Relaxed structures from a DFT study of the aqueous equilibrium [Y(H2O)8]³⁺ + H2PO4⁻ ⇌ [Y(H2PO4)(H2O)7]²⁺ + H2O; ligand, in any protonation state: phosphate

They can include metastable forms and fragments. Learned potentials proposed many of the starting structures.

A dissolved species (16 H, 11 O, 1 P and 1 Y atoms, charge +2, singlet), relaxed in B3LYP-D4 in a continuum of water:
29
pbc="F F F"
Y -0.604 0.24 -0.213
O 1.009 -1.118 0.678
P 2.501 -0.97 0.899
O 3.012 0.431 0.759
O 3.321 -1.884 -0.114
O 2.894 -1.634 2.299
O -1.645 -1.844 0.449
O -2.777 0.11 -1.281
O -1.188 2.405 -1.084
O -2.156 0.933 1.487
O 0.551 1.661 1.377
O 1.338 1.153 -1.377
O -0.253 -1.108 -2.176
H -1.942 2.878 -0.696
H 0.615 -1.537 -2.247
H 0.426 2.619 1.29
H -2.486 -1.82 0.931
H -3.109 -0.768 -1.528
H 2.133 1.041 -0.808
H -1.817 1.019 2.392
H 3.041 -2.815 -0.155
H -2.925 0.675 -2.056
H -0.475 3.058 -1.165
H 2.4 -1.284 3.061
H -3.005 0.469 1.562
H -0.906 -1.802 -2.358
H 1.573 0.776 -2.24
H 1.52 1.502 1.33
H -1.046 -2.389 0.985

A dissolved species (18 H, 12 O, 1 P and 1 Y atoms, charge +2, singlet), relaxed in B3LYP-D4 in a continuum of water:
32
pbc="F F F"
Y 0.294 -0.098 0.498
O -1.019 -0.609 -1.341
P -1.281 0.067 -2.663
O -0.097 0.481 -3.471
O -2.199 -0.849 -3.591
O -2.195 1.337 -2.261
O -2.099 -0.302 1.315
O 1.564 0.936 -1.313
O 1.603 1.869 1.292
O 2.419 -0.823 1.473
O 1.419 -1.874 -0.833
O -0.244 -2.337 1.284
O -0.939 1.977 0.198
O 0.003 0.25 2.906
H -0.871 -0.071 3.182
H 0.436 -3.001 1.084
H 1.537 2.011 2.25
H 2.531 -1.776 1.621
H 1.682 1.895 -1.231
H -2.563 -1.067 0.94
H -1.469 1.993 -0.625
H 0.944 -1.98 -1.673
H 1.124 0.805 -2.189
H 2.554 1.874 1.096
H -2.994 -1.205 -3.155
H -0.358 2.753 0.162
H 2.698 -0.397 2.299
H 2.339 -1.69 -1.08
H -2.356 1.971 -2.982
H -2.64 0.466 1.071
H -0.466 -2.454 2.221
H 0.643 -0.153 3.514

A dissolved species (14 H, 10 O, 1 P and 1 Y atoms, charge +2, singlet), relaxed in B3LYP-D4 in a continuum of water:
26
pbc="F F F"
Y -0.632 0.048 0.313
O 1.606 0.082 0.594
P 2.795 0.249 -0.332
O 2.898 -1.165 -1.081
O 4.15 0.255 0.507
O 2.714 1.399 -1.283
O -0.325 0.31 2.656
O -2.364 -0.045 -1.343
O 0.019 1.704 -1.243
O -2.182 1.717 0.983
O -1.929 -1.737 1.184
O 0.097 -1.754 -1.064
H 3.53 -1.2 -1.82
H 4.383 1.117 0.894
H -1.047 0.134 3.281
H 0.474 -0.075 3.05
H -2.119 0.053 -2.278
H -2.984 -0.792 -1.309
H 0.997 1.728 -1.416
H -0.428 1.806 -2.097
H -2.37 1.921 1.912
H -3.012 1.841 0.497
H -2.468 -1.597 1.979
H -2.47 -2.276 0.584
H 1.05 -1.772 -1.285
H -0.384 -1.953 -1.882

A dissolved species (16 H, 11 O, 1 P and 1 Y atoms, charge +2, singlet), relaxed in B3LYP-D4 in a continuum of water:
29
pbc="F F F"
Y -0.583 0.229 -0.268
O 1.02 -1.112 0.674
P 2.508 -0.956 0.917
O 3.016 0.446 0.767
O 3.35 -1.879 -0.069
O 2.88 -1.601 2.332
O -1.599 -1.859 0.432
O -2.695 0.065 -1.439
O -1.145 2.396 -1.159
O -2.185 0.936 1.373
O 0.539 1.68 1.319
O 1.379 1.118 -1.414
O -0.212 -1.156 -2.197
H -1.947 2.839 -0.84
H 0.649 -1.605 -2.233
H 0.417 2.634 1.195
H -2.435 -1.836 0.923
H -3.34 0.783 -1.342
H 2.164 1.02 -0.829
H -1.864 1.16 2.261
H 3.083 -2.814 -0.092
H -3.204 -0.758 -1.365
H -0.447 3.07 -1.151
H 2.365 -1.254 3.082
H -2.997 0.42 1.503
H -0.872 -1.84 -2.393
H 1.627 0.724 -2.264
H 1.509 1.52 1.294
H -0.981 -2.369 0.981

A dissolved species with 12 outer waters (40 H, 23 O, 1 P and 1 Y atoms, charge +2, singlet), relaxed in B3LYP-D4 in a continuum of water:
65
pbc="F F F"
Y -0.26 0.68 0.301
O 1.389 -0.531 1.251
P 2.731 -0.504 1.947
O 3.228 0.87 2.319
O 3.848 -1.165 1.041
O 2.607 -1.42 3.241
O -1.505 -1.111 1.388
O -2.037 0.598 -1.372
O -0.593 2.983 -0.409
O -2.022 1.652 1.639
O 0.85 2.165 1.876
O 1.552 1.12 -1.272
O 0.184 -1.313 -1.06
H -0.968 3.131 -1.306
H 0.329 -2.131 -0.531
H 1.055 3.062 1.537
H -2.455 -0.937 1.607
H -1.967 -0.156 -2.012
H 2.318 1.606 -0.86
H -2.279 2.531 1.32
H 3.636 -2.093 0.694
H -2.059 1.401 -1.948
H 0.176 3.587 -0.309
H 1.73 -1.914 3.27
H -2.853 1.146 1.801
H -0.43 -1.549 -1.79
H 1.892 0.235 -1.484
H 1.724 1.801 2.155
H -1.49 -1.944 0.891
O 1.669 4.33 0.332
H 1.931 5.237 0.546
H 2.496 3.815 0.179
O 3.294 -3.563 0.163
H 3.485 -3.652 -0.784
H 2.31 -3.639 0.242
O -1.605 -1.427 -3.107
H -1.169 -1.059 -3.923
H -2.269 -2.068 -3.399
O 0.276 -2.654 3.108
H -0.411 -2.015 2.836
H -0.085 -3.163 3.876
O 0.596 -3.564 0.521
H 0.458 -3.358 1.477
H 0.092 -4.373 0.345
O 0.711 1.916 -3.795
H 1.085 1.694 -2.908
H 1.367 2.482 -4.229
O -1.677 2.824 -2.896
H -0.858 2.601 -3.404
H -2.23 3.383 -3.461
O -0.586 -4.117 5.245
H -1.432 -4.573 5.108
H -0.722 -3.586 6.046
O -4.717 0.101 -0.717
H -5.248 0.888 -0.916
H -3.796 0.341 -0.974
O -0.316 -0.244 -5.151
H 0.407 -0.782 -5.509
H 0.126 0.518 -4.703
O -3.993 -0.189 1.85
H -4.439 -0.118 0.966
H -4.672 -0.395 2.509
O 3.556 2.378 0.039
H 4.456 2.371 -0.317
H 3.581 1.857 0.882

A dissolved species with 12 outer waters (42 H, 24 O, 1 P and 1 Y atoms, charge +2, singlet), relaxed in B3LYP-D4 in a continuum of water:
68
pbc="F F F"
Y -0.14 -0.78 0.35
O -0.669 -1.345 -1.772
P -1.289 -1.002 -3.102
O -0.315 -0.689 -4.206
O -2.23 -2.205 -3.538
O -2.244 0.263 -2.937
O -2.555 -1.5 0.449
O 1.474 0.505 -1.058
O 0.88 1.181 1.534
O 1.213 -1.733 2.141
O 1.744 -2.261 -0.561
O -0.51 -3.345 0.339
O -1.497 1.129 -0.327
O -1.323 -0.335 2.445
H -2.092 -0.923 2.498
H 0.396 -3.535 0.029
H 0.705 1.435 2.471
H 2.184 -1.773 1.989
H 1.282 1.402 -1.426
H -2.829 -2.166 -0.211
H -1.718 1.044 -1.278
H 1.944 -2.068 -1.501
H 1.763 -0.026 -1.838
H 1.856 1.19 1.438
H -2.449 -2.815 -2.773
H -1.082 2.024 -0.207
H 1.083 -1.366 3.042
H 2.595 -2.179 -0.075
H -3.202 0.073 -2.651
H -3.242 -0.8 0.449
H -0.587 -3.765 1.21
H -0.823 -0.453 3.287
O 0.442 -0.576 4.514
H 0.567 0.403 4.583
H 0.263 -0.908 5.406
O 2.123 -1.175 -3.118
H 2.875 -1.03 -3.709
H 1.301 -1.034 -3.653
O -4.696 -0.084 -2.17
H -4.656 0.226 -1.234
H -4.934 -1.023 -2.12
O 1.121 2.926 -2.287
H 0.754 2.621 -3.161
H 1.979 3.329 -2.488
O 3.533 0.906 0.664
H 2.94 0.796 -0.12
H 4.157 1.612 0.442
O 0.596 2.075 4.121
H 1.365 2.657 4.349
H -0.201 2.582 4.338
O -0.127 3.399 0.137
H 0.333 3.39 -0.731
H 0.39 2.775 0.692
O 0.203 1.954 -4.63
H -0.013 0.996 -4.495
H -0.623 2.356 -4.94
O 2.746 3.641 4.724
H 3.545 3.115 4.885
H 2.987 4.232 3.993
O -2.682 -3.656 -1.368
H -3.177 -4.489 -1.34
H -1.857 -3.799 -0.849
O 3.785 -1.73 1.195
H 4.636 -2.125 1.434
H 3.936 -0.765 1.046
O -4.129 0.779 0.358
H -4.574 1.266 1.068
H -3.233 1.172 0.253
